Relaxed structures: Fm-3m Cu(111) on Fm-3m CoSi2(111)

9 cells of Cu(111) on 4 of CoSi2(111), with [1-10] along [10-1]; the film is strained by −0.9% and −0.9% in the plane and +0.5% along its normal. The learned potential PET-MAD placed the film on the substrate, for up to three pairs of terminations. DFT then relaxed up to 6 Å on each side of the interface, with the rest of the substrate held and the rest of the film rigid, and the same atoms of each slab alone.

The interface (Co16Cu54Si32), relaxed in r2SCAN+rVV10:
102
Lattice="7.5065 0 0 -3.7533 6.5009 0 0 0 35.84" pbc="T T F"
Si -0.005 2.168 6.639
Si 3.748 2.168 6.639
Si -1.882 5.418 6.639
Si 1.871 5.418 6.639
Co 1.873 3.248 7.257
Co 5.626 3.248 7.257
Co -0.004 6.499 7.257
Co 3.749 6.499 7.257
Si 1.873 1.083 8.034
Si 5.626 1.083 8.034
Si -0.004 4.333 8.034
Si 3.749 4.333 8.034
Si 3.75 0.002 9.557
Si 7.504 0.002 9.557
Si 1.874 3.252 9.557
Si 5.627 3.252 9.557
Co 1.87 1.084 10.33
Co 5.623 1.084 10.33
Co -0.007 4.334 10.33
Co 3.747 4.334 10.33
Si -0.003 2.168 11.097
Si 3.75 2.168 11.097
Si -1.88 5.418 11.097
Si 1.873 5.418 11.097
Si 1.887 1.081 12.628
Si 5.629 1.082 12.627
Si 0.006 4.328 12.616
Si 3.759 4.323 12.628
Co 0.004 2.18 13.391
Co 3.756 2.163 13.411
Co -1.856 5.403 13.39
Co 1.865 5.404 13.391
Si -3.75 6.497 14.067
Si 1.879 3.246 14.174
Si 5.629 3.246 14.171
Si 0.001 6.5 14.172
Si -1.861 5.405 15.649
Si -0.002 2.185 15.651
Si 3.751 2.165 15.657
Si 1.856 5.405 15.651
Co 3.752 6.498 16.301
Co 3.752 0.014 16.528
Co 1.888 3.24 16.53
Co 5.613 3.239 16.527
Si 1.806 1.04 17.048
Si 5.699 1.04 17.048
Si -0.003 4.332 17.039
Si 3.753 4.412 17.048
Cu 3.755 2.163 18.347
Cu 3.753 6.498 18.831
Cu 2.551 0.001 19.009
Cu 1.278 2.204 19.011
Cu 6.232 2.202 19.011
Cu 2.482 4.288 19.012
Cu 5.026 4.287 19.009
Cu 1.207 6.5 19.011
Cu 0.003 4.33 19.252
Cu 0.002 1.44 21.012
Cu 2.524 1.452 21.035
Cu 4.988 1.451 21.037
Cu 3.756 3.584 21.035
Cu -2.501 5.775 21.008
Cu 2.505 5.774 21.012
Cu -1.269 3.596 21.149
Cu 0.002 5.797 21.15
Cu 1.273 3.596 21.152
Cu 1.254 0.715 23.103
Cu 3.758 0.726 23.143
Cu 6.264 0.714 23.103
Cu 2.515 2.879 23.142
Cu 5.002 2.878 23.143
Cu 3.758 5.053 23.103
Cu 0.004 2.874 23.158
Cu -1.256 5.056 23.159
Cu 1.264 5.056 23.159
Cu 1.252 2.164 25.2
Cu 3.754 2.164 25.2
Cu 6.256 2.164 25.2
Cu 0 4.331 25.2
Cu 2.503 4.331 25.2
Cu 5.005 4.331 25.2
Cu -1.251 6.498 25.2
Cu 1.252 6.498 25.2
Cu 3.754 6.498 25.2
Cu -0.005 1.434 27.244
Cu 2.498 1.434 27.244
Cu 5 1.434 27.244
Cu -1.256 3.601 27.244
Cu 1.247 3.601 27.244
Cu 3.749 3.601 27.244
Cu -2.507 5.768 27.244
Cu -0.005 5.768 27.244
Cu 2.498 5.768 27.244
Cu 1.247 0.712 29.285
Cu 3.749 0.712 29.285
Cu 6.252 0.712 29.285
Cu -0.004 2.879 29.285
Cu 2.498 2.879 29.285
Cu 5 2.879 29.285
Cu -1.255 5.046 29.285
Cu 1.247 5.046 29.285
Cu 3.749 5.046 29.285

The strained slab of Fm-3m Cu(111) alone (Cu54), relaxed in r2SCAN+rVV10:
54
Lattice="7.5065 0 0 -3.7533 6.5009 0 0 0 24" pbc="T T F"
Cu -1.248 2.164 6.858
Cu 1.255 2.164 6.858
Cu 3.757 2.164 6.858
Cu -2.499 4.331 6.858
Cu 0.003 4.331 6.858
Cu 2.506 4.331 6.858
Cu -3.75 6.498 6.858
Cu -1.248 6.498 6.858
Cu 1.254 6.498 6.858
Cu 0.004 1.441 8.903
Cu 2.507 1.441 8.903
Cu 5.009 1.441 8.903
Cu -1.247 3.608 8.903
Cu 1.256 3.608 8.903
Cu 3.758 3.608 8.903
Cu -2.498 5.775 8.903
Cu 0.004 5.775 8.903
Cu 2.507 5.775 8.903
Cu 1.257 0.717 10.961
Cu 3.76 0.717 10.961
Cu 6.262 0.717 10.961
Cu 0.006 2.884 10.961
Cu 2.509 2.884 10.961
Cu 5.011 2.884 10.961
Cu -1.245 5.051 10.961
Cu 1.257 5.051 10.961
Cu 3.76 5.051 10.961
Cu -1.25 2.164 13.021
Cu 1.253 2.164 13.021
Cu 3.755 2.164 13.021
Cu -2.501 4.331 13.021
Cu 0.002 4.331 13.021
Cu 2.504 4.331 13.021
Cu -3.752 6.498 13.021
Cu -1.25 6.498 13.021
Cu 1.253 6.498 13.021
Cu -0.003 1.435 15.064
Cu 2.499 1.435 15.064
Cu 5.001 1.435 15.064
Cu -1.254 3.602 15.064
Cu 1.248 3.602 15.064
Cu 3.75 3.602 15.064
Cu -2.506 5.769 15.064
Cu -0.003 5.769 15.064
Cu 2.499 5.769 15.064
Cu 1.248 0.713 17.105
Cu 3.751 0.713 17.105
Cu 6.253 0.713 17.105
Cu -0.003 2.88 17.105
Cu 2.499 2.88 17.105
Cu 5.002 2.88 17.105
Cu -1.254 5.047 17.105
Cu 1.248 5.047 17.105
Cu 3.751 5.047 17.105
